Relaxed structures from a DFT study of an N vacancy near the interface of SiO2 on Si3N4

They can include metastable forms and reference structures, such as a clean host or a free molecule. Learned potentials proposed many of the starting structures, and made any amorphous part.

A periodic cell (H11N80O75Si97, charge +1), relaxed in r2SCAN:
263
Lattice="11.3 0 0 0 11.3 0 0.0291 0.0511 25.4063" pbc="T T T"
O 6.292 10.148 0.128
Si 6.862 8.629 0.24
N 1.78 6.463 0.333
Si 3.203 9.724 0.288
O 10.5 10.595 0.331
O 8.98 5.909 0.369
N 10.706 7.868 0.431
Si 9.625 2.25 0.686
O 4.981 5.929 0.795
N 4.177 8.366 0.807
O 11.084 2.938 0.925
N 1.664 9.264 0.861
Si 1.154 2.009 1.062
Si 6.112 4.806 1.086
N 3.764 11.145 1.069
N 8.298 3.1 1.29
Si 3.472 3.83 1.328
Si 5.499 10.92 1.269
Si 9.999 6.618 1.405
N 6.259 1.046 1.614
O 2.551 2.541 1.688
N 5.08 3.519 1.732
N 9.257 0.871 1.838
N 6.619 7.97 1.826
Si 10.613 11.128 1.892
N 11.195 5.506 1.996
Si 1.518 6.13 1.955
Si 7.768 1.598 2.076
N 0.672 0.883 2.227
N 2.711 4.968 2.337
N 7.102 5.287 2.433
Si 5.021 8.421 2.365
Si 1.296 9.19 2.562
Si 5.513 2.161 2.726
Si 8.03 3.896 2.799
N 5.195 10.061 2.79
Si 7.388 6.931 2.945
N 9.144 7.113 2.897
H 10.264 9.048 2.937
N 10.976 9.768 2.859
Si 3.746 11.021 2.869
N 1.472 7.542 3.069
N 7.07 2.55 3.417
Si 10.975 4.614 3.448
H 3.621 6.885 3.462
N 2.376 10.182 3.503
N 4.298 1.265 3.63
N 0.875 3.429 3.748
N 9.488 3.845 3.735
N 4.396 7.49 3.685
Si 0.705 1.699 3.831
Si 2.38 4.245 3.849
H 9.715 1.853 4.077
N 10.461 1.291 4.455
Si 9.655 6.72 4.528
N 11.158 5.997 4.641
N 6.824 7.382 4.58
N 2.414 5.67 4.74
Si 1.339 6.92 4.717
N 1.953 1.142 4.911
N 3.434 3.523 4.993
Si 3.521 1.86 5.1
N 8.439 5.55 5.117
Si 5.24 7.208 5.149
Si 1.891 10.714 5.086
H 7.421 2.45 5.207
Si 9.031 4.015 5.452
N 0.324 10.408 5.67
Si 10.278 0.311 5.777
N 9.263 7.78 5.844
Si 7.784 6.84 5.917
N 8.071 2.699 5.966
Si 3.314 4.983 5.957
N 4.871 5.665 6.022
N 1.849 7.7 6.215
N 3.075 10.141 6.232
N 8.914 10.687 6.278
H 10.855 4.998 6.358
H 5.569 10.679 6.387
N 5.065 8.274 6.554
N 4.178 1.532 6.685
N 10.176 4.303 6.654
Si 3.354 8.521 6.79
Si 9.285 9.084 6.882
Si 4.298 11.126 6.947
N 10.734 0.85 7.32
N 2.287 5.164 7.38
Si 5.801 5.269 7.428
N 7.01 6.553 7.4
Si 0.363 10.64 7.369
Si 7.474 2.486 7.554
N 6.068 3.54 7.652
Si 1.834 6.787 7.734
Si 6.332 8.133 7.842
N 7.697 9.164 7.758
Si 7.985 10.896 7.753
N 6.8 0.864 7.932
N 10.751 9.291 7.944
N 1.643 0.208 8.139
Si 4.676 2.55 8.081
Si 10.251 3.801 8.241
N 0.585 3.161 8.281
N 3.17 7.682 8.327
Si 0.544 1.496 8.398
N 8.936 2.712 8.516
Si 1.959 4.063 8.634
N 4.237 10.83 8.685
N 3.264 3.083 8.89
N 4.914 5.538 8.852
N 0.578 6.94 8.942
Si 5.662 0.374 9.242
N 8.87 11.171 9.211
Si 0.234 8.599 9.269
Si 4.308 7.012 9.435
Si 2.615 10.946 9.409
N 5.63 8.15 9.462
Si 9.438 1.46 9.586
N 10.203 4.869 9.601
H 5.294 4.982 9.61
N 5.104 1.866 9.714
N 1.695 9.521 9.828
N 11.12 1.259 9.973
H 9.418 4.696 10.212
N 1.7 4.829 10.18
Si 0.243 5.732 10.199
Si 3.573 2.288 10.415
N 6.454 10.691 10.365
N 2.458 0.955 10.679
Si 8.035 11.232 10.689
Si 5.915 9.14 10.831
N 10.889 8.689 10.88
N 8.485 1.608 11.001
N 3.869 6.478 11.035
H 8.791 7.013 10.976
Si 0.697 0.843 11.364
Si 2.914 5.019 11.365
Si 1.187 9.197 11.425
N 3.618 3.453 11.733
Si 9.97 7.506 11.685
O 7.155 8.678 11.83
N 11.161 6.266 11.865
N 4.537 9.155 11.897
N 1.033 10.644 12.241
N 8.716 10.799 12.228
Si 3.794 7.637 12.293
N 2.07 8.034 12.387
Si 9.128 1.198 12.51
N 10.846 1.545 12.617
O 2.217 5.434 12.805
Si 1.165 6.659 12.94
Si 8.024 9.488 12.937
O 5.497 4.736 12.967
O 5.751 11.274 12.984
N 9.385 8.249 13.238
Si 4.425 3.524 13.296
Si 4.452 10.274 13.264
O 7.995 1.636 13.625
H 10.16 8.797 13.624
Si 2.092 10.735 13.592
O 5.386 2.319 13.716
N 4.649 7.08 13.758
Si 6.456 1.163 13.907
Si 5.915 5.92 13.967
O 7.427 6.634 13.967
O 1.746 0.941 14.071
Si 0.323 1.759 14.108
O 0.869 3.239 14.452
O 0.746 7.089 14.462
O 3.444 3.687 14.614
Si 8.311 7.818 14.64
N 7.54 9.362 14.592
O 1.552 9.66 14.701
N 4.827 9.613 14.85
O 10.571 1.262 15.233
Si 4.491 7.979 15.222
O 6.456 0.48 15.374
O 6.053 5.149 15.392
Si 1.507 8.206 15.417
Si 2.115 3.36 15.513
Si 6.289 10.175 15.576
O 3.006 7.722 15.772
O 9.183 7.763 15.964
O 5.606 7.449 16.312
O 2.204 1.952 16.382
O 1.626 4.546 16.541
Si 10.307 1.806 16.74
Si 6.272 6.006 16.749
O 10.587 3.374 16.842
O 0.78 8.372 16.834
O 10.534 5.862 16.892
O 8.774 1.559 17.113
O 6.182 9.967 17.189
Si 0.176 4.625 17.314
O 7.804 6.151 17.275
Si 9.303 6.803 17.287
Si 1.655 0.965 17.591
O 1.946 10.646 17.564
O 0.052 1.065 17.712
O 5.469 5.208 17.852
Si 1.208 9.291 18.118
O 4.731 2.814 18.39
Si 8.003 1.811 18.509
O 6.873 0.709 18.644
O 7.31 3.284 18.55
Si 5.875 10.773 18.583
O 4.428 0.181 18.746
O 9.631 7.517 18.7
Si 5.837 3.937 18.778
O 11.086 9.698 18.775
O 2.344 1.606 18.892
O 0.342 4.681 18.9
O 2.109 8.38 19.135
Si 3.924 1.66 19.197
Si 9.976 8.849 19.59
O 9.055 1.532 19.694
O 8.568 9.598 19.781
O 6.056 9.831 19.892
O 5.775 4.601 20.24
O 3.823 6.515 20.193
Si 2.474 7.412 20.415
Si 0.697 4.844 20.467
O 4.058 2.138 20.732
O 1.885 3.781 20.727
O 1.245 6.369 20.698
Si 7.368 9.849 20.857
Si 4.838 5.608 21.105
O 10.6 8.722 21.086
Si 8.962 0.994 21.225
O 10.656 4.498 21.344
O 7.646 0.044 21.467
Si 3.174 3.232 21.542
O 10.23 0.052 21.575
O 2.797 8.373 21.689
O 8.947 2.387 22.049
O 3.997 4.552 22.01
O 5.775 6.571 21.97
O 7.272 8.721 22.013
Si 10.833 9.964 22.145
O 1.116 10.256 22.358
Si 10.032 3.512 22.505
O 2.662 2.425 22.816
Si 6.81 7.407 22.879
Si 2.162 9.165 22.942
O 11.273 2.632 23.031
O 8.081 6.47 23.269
O 10.114 9.488 23.504
Si 1.407 2.906 23.686
O 9.317 4.302 23.728
O 1.448 4.592 23.734
O 1.233 8.123 23.775
O 3.664 6.541 23.998
O 3.209 9.778 24.035
Si 8.314 5.355 24.442
N 6.105 7.784 24.393
Si 2.529 5.491 24.57
H 9.519 1.798 24.73
O 1.521 1.853 24.916
O 6.898 4.765 25.02
Si 4.692 7.165 25.128
Si 9.951 9.278 25.094
O 3.347 4.229 25.184
Si 1.058 7.982 25.372
O 8.434 8.889 25.354

A periodic cell (H11N80O75Si97, charge -1), relaxed in r2SCAN:
263
Lattice="11.3 0 0 0 11.3 0 0.0291 0.0511 25.4063" pbc="T T T"
O 6.302 10.137 0.134
Si 6.874 8.618 0.235
N 1.794 6.457 0.338
Si 3.214 9.719 0.307
O 10.513 10.579 0.315
O 8.989 5.908 0.361
N 10.717 7.855 0.419
Si 9.631 2.24 0.68
O 5 5.917 0.781
N 4.189 8.355 0.807
O 11.088 2.928 0.921
N 1.675 9.253 0.875
Si 1.159 1.998 1.048
Si 6.129 4.791 1.076
N 3.776 11.135 1.087
N 8.306 3.089 1.286
Si 3.481 3.817 1.32
Si 5.51 10.903 1.282
Si 10.01 6.607 1.405
N 6.268 1.031 1.613
O 2.563 2.522 1.659
N 5.091 3.504 1.718
N 9.262 0.853 1.817
N 6.634 7.954 1.818
Si 10.624 11.113 1.882
N 11.203 5.489 1.99
Si 1.526 6.115 1.96
Si 7.777 1.588 2.073
N 0.682 0.866 2.209
N 2.717 4.946 2.333
N 7.116 5.272 2.422
Si 5.035 8.399 2.369
Si 1.307 9.173 2.576
Si 5.519 2.147 2.725
Si 8.043 3.884 2.803
N 10.983 9.754 2.847
N 5.21 10.039 2.796
Si 7.4 6.915 2.947
N 9.156 7.099 2.892
Si 3.759 11.004 2.888
H 10.268 9.041 2.956
N 1.479 7.522 3.074
N 7.077 2.539 3.407
Si 10.985 4.594 3.448
H 3.626 6.864 3.452
N 2.387 10.163 3.509
N 4.311 1.25 3.632
N 0.885 3.404 3.732
N 9.5 3.821 3.733
N 4.411 7.456 3.673
Si 0.714 1.672 3.831
Si 2.39 4.221 3.851
H 9.732 1.848 4.105
N 10.47 1.252 4.445
Si 9.666 6.699 4.53
N 11.168 5.972 4.63
N 6.828 7.356 4.571
N 2.423 5.643 4.737
Si 1.351 6.895 4.73
N 1.965 1.117 4.901
N 3.442 3.499 4.986
Si 3.53 1.837 5.117
N 8.447 5.529 5.097
Si 1.897 10.689 5.104
H 7.414 2.447 5.203
Si 5.244 7.175 5.153
Si 9.04 3.998 5.464
N 0.332 10.38 5.67
Si 10.29 0.281 5.786
N 9.272 7.753 5.837
Si 7.791 6.817 5.914
N 8.068 2.688 5.956
Si 3.315 4.957 5.971
N 4.877 5.63 6.016
N 1.856 7.668 6.216
N 3.077 10.114 6.235
N 8.926 10.656 6.274
H 10.854 4.992 6.385
H 5.543 10.651 6.427
N 5.067 8.244 6.536
N 4.174 1.511 6.692
N 10.179 4.29 6.665
Si 3.36 8.493 6.801
Si 9.302 9.056 6.892
Si 4.274 11.107 6.986
N 10.751 0.826 7.313
N 2.299 5.13 7.385
Si 5.798 5.236 7.44
N 7.012 6.516 7.384
Si 0.368 10.607 7.386
Si 7.476 2.454 7.552
N 6.069 3.509 7.652
N 7.701 9.123 7.726
Si 1.84 6.755 7.753
Si 6.336 8.099 7.84
Si 7.986 10.859 7.76
N 6.805 0.834 7.92
N 10.769 9.243 7.939
Si 4.68 2.519 8.117
N 1.641 0.173 8.157
N 0.61 3.132 8.272
Si 10.273 3.764 8.257
N 3.177 7.659 8.324
Si 0.548 1.467 8.421
N 8.946 2.678 8.481
Si 1.983 4.032 8.668
N 4.21 10.817 8.705
N 3.281 3.049 8.922
N 4.907 5.514 8.856
N 0.594 6.9 8.946
N 8.884 11.104 9.201
Si 5.66 0.336 9.253
Si 0.234 8.556 9.3
N 5.638 8.111 9.427
Si 4.31 6.995 9.456
Si 2.59 10.939 9.471
Si 9.402 1.417 9.567
N 10.252 4.81 9.616
H 5.267 4.944 9.614
N 5.116 1.828 9.721
N 1.675 9.512 9.871
N 11.076 1.25 9.961
N 1.754 4.799 10.205
H 9.41 4.773 10.174
Si 0.279 5.697 10.24
N 6.459 10.623 10.316
Si 3.596 2.255 10.48
N 2.396 0.97 10.692
Si 8.031 11.161 10.696
Si 5.901 9.082 10.824
N 8.407 1.57 10.918
N 10.873 8.626 10.872
N 3.878 6.509 11.057
H 8.81 6.925 11.097
Si 0.572 0.843 11.397
Si 2.994 4.999 11.403
Si 1.129 9.192 11.467
N 3.766 3.454 11.754
Si 9.971 7.49 11.796
O 7.113 8.639 11.847
N 4.471 9.22 11.795
N 11.198 6.219 11.866
Si 3.775 7.727 12.302
N 0.809 10.651 12.258
N 8.492 10.828 12.321
N 2.024 8.027 12.423
Si 8.916 1.244 12.496
N 10.673 1.608 12.595
O 5.163 0.745 12.813
O 2.276 5.402 12.815
O 5.627 4.812 12.981
Si 1.184 6.594 12.959
Si 7.189 9.896 13.006
Si 4.789 10.41 13.185
Si 4.689 3.478 13.333
N 9.653 8.174 13.327
H 10.167 9.044 13.439
O 7.77 1.914 13.468
O 3.154 10.796 13.471
Si 6.163 1.614 13.8
N 4.683 7.185 13.752
Si 1.61 10.668 13.776
Si 6.001 6.066 13.943
O 7.474 6.816 13.982
Si 0.06 1.877 14.112
O 1.111 3.106 14.219
O 0.864 6.812 14.547
Si 8.452 8.037 14.542
O 0.937 0.598 14.561
O 3.623 3.638 14.63
O 1.151 9.421 14.693
N 7.607 9.515 14.674
N 4.887 9.733 14.895
O 6.313 0.684 15.175
O 10.175 2.089 15.183
Si 4.531 8.121 15.214
Si 2.227 3.266 15.401
O 6.102 5.278 15.373
Si 1.462 8.04 15.444
Si 6.328 10.367 15.54
O 3.032 7.849 15.744
O 9.192 7.838 15.976
O 2.403 1.849 16.23
O 5.569 7.546 16.375
O 1.529 4.349 16.462
Si 6.272 6.118 16.738
Si 10.21 1.946 16.783
O 10.456 5.766 16.824
O 0.828 8.161 16.929
O 8.719 1.523 17.196
Si 9.302 6.827 17.222
O 6.3 10.229 17.177
O 0.065 0.927 17.254
O 7.788 6.222 17.322
Si 1.676 0.875 17.35
Si 0.188 4.647 17.373
O 10.569 3.333 17.498
O 1.966 10.555 17.47
O 5.46 5.262 17.814
Si 1.225 9.23 18.09
O 4.677 2.864 18.332
O 7.294 3.347 18.542
Si 7.975 1.872 18.576
Si 5.868 10.882 18.587
O 4.383 0.217 18.691
O 2.249 1.582 18.705
Si 5.801 3.978 18.715
O 9.689 7.499 18.67
O 11.109 9.704 18.735
O 6.796 0.852 18.862
O 0.556 5.076 18.881
Si 3.823 1.693 19.073
O 2.105 8.408 19.21
Si 9.992 8.845 19.533
O 9.068 1.579 19.73
O 8.576 9.589 19.753
O 6.05 9.881 19.866
O 5.733 4.596 20.205
O 3.827 6.545 20.212
Si 0.718 4.963 20.478
Si 2.499 7.459 20.476
O 3.925 2.135 20.627
O 1.824 3.806 20.712
Si 7.37 9.852 20.816
O 1.298 6.431 20.913
O 10.606 8.745 21.049
Si 4.827 5.598 21.09
Si 8.971 1.003 21.241
O 10.64 4.534 21.284
Si 3.123 3.238 21.488
O 7.678 11.321 21.484
O 10.249 0.073 21.592
O 2.881 8.433 21.729
O 3.968 4.538 21.977
O 5.781 6.523 21.986
O 7.245 8.709 21.968
O 8.944 2.398 22.074
Si 10.839 9.963 22.123
O 1.12 10.26 22.364
Si 10.037 3.544 22.462
O 2.653 2.433 22.786
Si 6.806 7.407 22.858
O 11.279 2.665 22.99
Si 2.184 9.196 22.96
O 8.09 6.491 23.265
O 10.126 9.468 23.485
Si 1.406 2.914 23.665
O 9.341 4.336 23.698
O 1.451 4.596 23.739
O 1.266 8.137 23.786
O 3.673 6.537 23.996
O 3.216 9.817 24.06
Si 8.328 5.367 24.427
N 6.11 7.786 24.38
Si 2.539 5.489 24.569
H 9.529 1.808 24.715
O 1.508 1.855 24.892
O 6.918 4.759 25.005
Si 4.704 7.16 25.123
Si 9.965 9.263 25.076
O 3.36 4.226 25.176
O 8.444 8.884 25.339
Si 1.074 7.977 25.379

A periodic cell (H11N80O75Si97, net moment 1 μB), relaxed in r2SCAN:
263
Lattice="11.3 0 0 0 11.3 0 0.0291 0.0511 25.4063" pbc="T T T"
O 6.305 10.152 0.119
Si 6.871 8.632 0.239
N 1.792 6.47 0.328
Si 3.214 9.731 0.282
O 10.505 10.601 0.327
O 8.984 5.924 0.37
N 10.718 7.872 0.427
Si 9.637 2.259 0.688
O 4.989 5.935 0.794
N 4.188 8.373 0.803
O 11.097 2.947 0.918
N 1.673 9.271 0.852
Si 1.163 2.014 1.062
Si 6.121 4.814 1.09
N 3.779 11.153 1.055
N 8.312 3.111 1.289
Si 3.482 3.835 1.322
Si 5.513 10.929 1.26
Si 10.01 6.624 1.408
N 6.273 1.055 1.6
O 2.564 2.543 1.677
N 5.091 3.525 1.725
N 9.267 0.879 1.834
N 6.631 7.975 1.824
Si 10.623 11.136 1.891
N 11.206 5.511 1.989
Si 1.529 6.138 1.953
Si 7.78 1.608 2.073
N 0.679 0.889 2.223
N 2.719 4.972 2.326
N 7.113 5.294 2.432
Si 5.033 8.43 2.365
Si 1.309 9.198 2.557
Si 5.525 2.167 2.717
Si 8.043 3.904 2.803
N 10.987 9.773 2.849
N 5.209 10.072 2.778
Si 7.402 6.938 2.948
N 9.158 7.118 2.895
H 10.275 9.056 2.945
Si 3.757 11.032 2.859
N 1.485 7.549 3.061
N 7.08 2.557 3.41
Si 10.99 4.62 3.445
H 3.633 6.902 3.472
N 2.388 10.194 3.484
N 4.31 1.273 3.611
N 0.89 3.434 3.737
N 9.503 3.85 3.73
N 4.415 7.502 3.685
Si 0.718 1.704 3.835
Si 2.394 4.253 3.844
H 9.729 1.86 4.103
N 10.479 1.289 4.46
Si 9.672 6.721 4.529
N 11.177 6.001 4.631
N 6.843 7.389 4.576
N 2.435 5.68 4.725
Si 1.357 6.928 4.715
N 1.975 1.148 4.895
N 3.451 3.533 4.978
Si 3.54 1.869 5.09
N 8.454 5.552 5.112
Si 1.913 10.719 5.081
H 7.451 2.44 5.217
Si 5.26 7.219 5.153
Si 9.054 4.018 5.455
N 0.35 10.41 5.662
Si 10.308 0.314 5.794
N 9.286 7.779 5.84
Si 7.805 6.847 5.917
N 8.115 2.689 5.961
Si 3.331 4.994 5.951
N 4.891 5.672 6.012
N 1.865 7.707 6.206
N 3.111 10.14 6.194
H 5.616 10.706 6.239
N 8.95 10.678 6.279
H 10.876 5.002 6.375
N 5.09 8.286 6.55
N 4.222 1.533 6.648
N 10.197 4.304 6.655
Si 3.376 8.53 6.787
Si 9.321 9.079 6.89
Si 4.368 11.118 6.876
N 10.766 0.84 7.334
N 2.298 5.167 7.36
Si 5.829 5.267 7.417
N 7.029 6.559 7.393
Si 0.395 10.636 7.369
Si 7.518 2.473 7.555
N 6.112 3.543 7.616
Si 1.846 6.788 7.728
Si 6.353 8.141 7.848
N 7.728 9.159 7.759
Si 8.034 10.893 7.764
N 6.842 0.848 7.892
N 10.785 9.282 7.935
Si 4.716 2.555 8.048
N 1.676 0.194 8.125
N 0.625 3.14 8.248
Si 10.288 3.77 8.237
N 3.192 7.674 8.309
Si 0.572 1.473 8.443
N 8.972 2.687 8.521
Si 1.987 4.05 8.615
N 4.309 10.787 8.59
N 4.939 5.535 8.837
N 3.314 3.099 8.862
N 0.589 6.945 8.928
Si 5.691 0.359 9.191
N 8.896 11.164 9.231
Si 0.275 8.61 9.275
Si 4.323 7.003 9.426
Si 2.687 10.927 9.371
N 5.638 8.145 9.458
Si 9.476 1.453 9.638
N 5.173 1.87 9.646
N 10.225 4.857 9.579
H 5.291 4.96 9.593
N 1.738 9.508 9.814
N 11.154 1.286 10.013
N 1.715 4.833 10.146
H 9.456 4.66 10.205
Si 0.255 5.732 10.175
N 6.446 10.682 10.346
Si 3.637 2.251 10.372
N 2.644 0.873 10.585
Si 8.02 11.233 10.69
Si 5.891 9.144 10.829
H 8.809 7.064 10.924
N 10.91 8.728 10.877
N 8.453 1.603 11.004
N 3.874 6.472 11.02
Si 2.921 5.001 11.336
Si 1.202 9.275 11.422
Si 0.799 1.077 11.472
N 3.639 3.443 11.691
Si 9.982 7.538 11.656
N 11.155 6.277 11.831
O 7.11 8.647 11.834
N 4.508 9.155 11.892
N 1.065 10.725 12.23
Si 3.773 7.633 12.277
N 8.624 10.799 12.25
N 2.058 8.046 12.376
Si 9.027 1.2 12.553
N 10.674 1.53 12.722
O 2.211 5.433 12.767
Si 1.159 6.662 12.906
Si 7.968 9.472 12.934
O 5.48 4.691 12.992
O 5.69 11.258 12.988
N 9.359 8.249 13.223
Si 4.362 3.509 13.29
Si 4.386 10.269 13.267
O 7.858 1.661 13.622
H 10.118 8.82 13.61
Si 2.036 10.748 13.625
N 4.636 7.06 13.746
O 5.25 2.273 13.774
Si 6.356 1.147 13.924
Si 5.895 5.896 13.965
O 7.414 6.601 13.964
Si 0.223 1.731 14.144
O 1.627 0.876 14.25
O 0.727 7.047 14.442
O 0.79 3.21 14.503
O 3.364 3.709 14.596
Si 8.291 7.799 14.623
N 7.497 9.329 14.595
O 1.512 9.607 14.684
N 4.782 9.589 14.856
Si 4.457 7.953 15.209
O 10.509 1.247 15.321
O 6.393 0.449 15.388
O 6.031 5.142 15.403
Si 1.48 8.163 15.399
Si 2.057 3.357 15.517
Si 6.245 10.143 15.577
O 2.977 7.675 15.763
O 9.154 7.747 15.956
O 5.566 7.44 16.32
O 2.198 1.993 16.45
O 1.577 4.555 16.544
Si 10.275 1.801 16.806
Si 6.237 6.004 16.753
O 0.768 8.343 16.83
O 10.532 3.374 16.932
O 10.491 5.86 16.908
O 8.74 1.537 17.168
O 6.163 9.951 17.203
Si 0.142 4.63 17.332
O 7.763 6.159 17.297
Si 9.264 6.805 17.288
Si 1.633 0.971 17.614
O 1.919 10.647 17.553
O 0.034 1.079 17.782
O 5.434 5.2 17.856
Si 1.192 9.284 18.096
O 4.702 2.801 18.398
Si 7.966 1.807 18.546
O 7.276 3.279 18.571
Si 5.856 10.756 18.592
O 6.841 0.701 18.693
O 9.591 7.528 18.701
O 4.409 0.161 18.763
Si 5.802 3.931 18.779
O 11.071 9.693 18.759
O 2.325 1.567 18.94
O 0.341 4.726 18.917
O 2.089 8.38 19.133
Si 3.908 1.642 19.211
Si 9.96 8.857 19.581
O 9.018 1.549 19.736
O 8.563 9.624 19.789
O 6.045 9.817 19.908
O 5.75 4.6 20.242
O 3.814 6.525 20.196
Si 2.465 7.423 20.414
Si 0.694 4.857 20.48
O 4.06 2.14 20.743
O 1.879 3.786 20.733
O 1.246 6.378 20.734
Si 7.359 9.852 20.865
Si 4.826 5.614 21.107
O 10.591 8.732 21.077
Si 8.944 0.996 21.257
O 10.652 4.499 21.357
Si 3.171 3.237 21.542
O 7.631 11.339 21.5
O 10.218 0.058 21.592
O 2.801 8.391 21.681
O 3.984 4.561 22.017
O 5.774 6.571 21.97
O 7.279 8.714 22.014
O 8.939 2.385 22.091
Si 10.828 9.965 22.142
O 1.112 10.262 22.355
Si 10.034 3.512 22.519
O 2.664 2.428 22.819
Si 6.812 7.403 22.878
Si 2.164 9.175 22.937
O 11.279 2.631 23.035
O 8.083 6.464 23.265
O 10.12 9.482 23.504
Si 1.412 2.908 23.691
O 9.332 4.309 23.744
O 1.451 4.594 23.739
O 1.242 8.128 23.77
O 3.673 6.547 23.996
O 3.215 9.787 24.027
Si 8.321 5.361 24.448
N 6.114 7.785 24.392
Si 2.538 5.495 24.568
H 9.528 1.807 24.732
O 1.527 1.85 24.915
O 6.905 4.77 25.021
Si 4.699 7.171 25.128
Si 9.961 9.28 25.095
O 3.36 4.234 25.176
Si 1.068 7.988 25.368
O 8.443 8.89 25.351
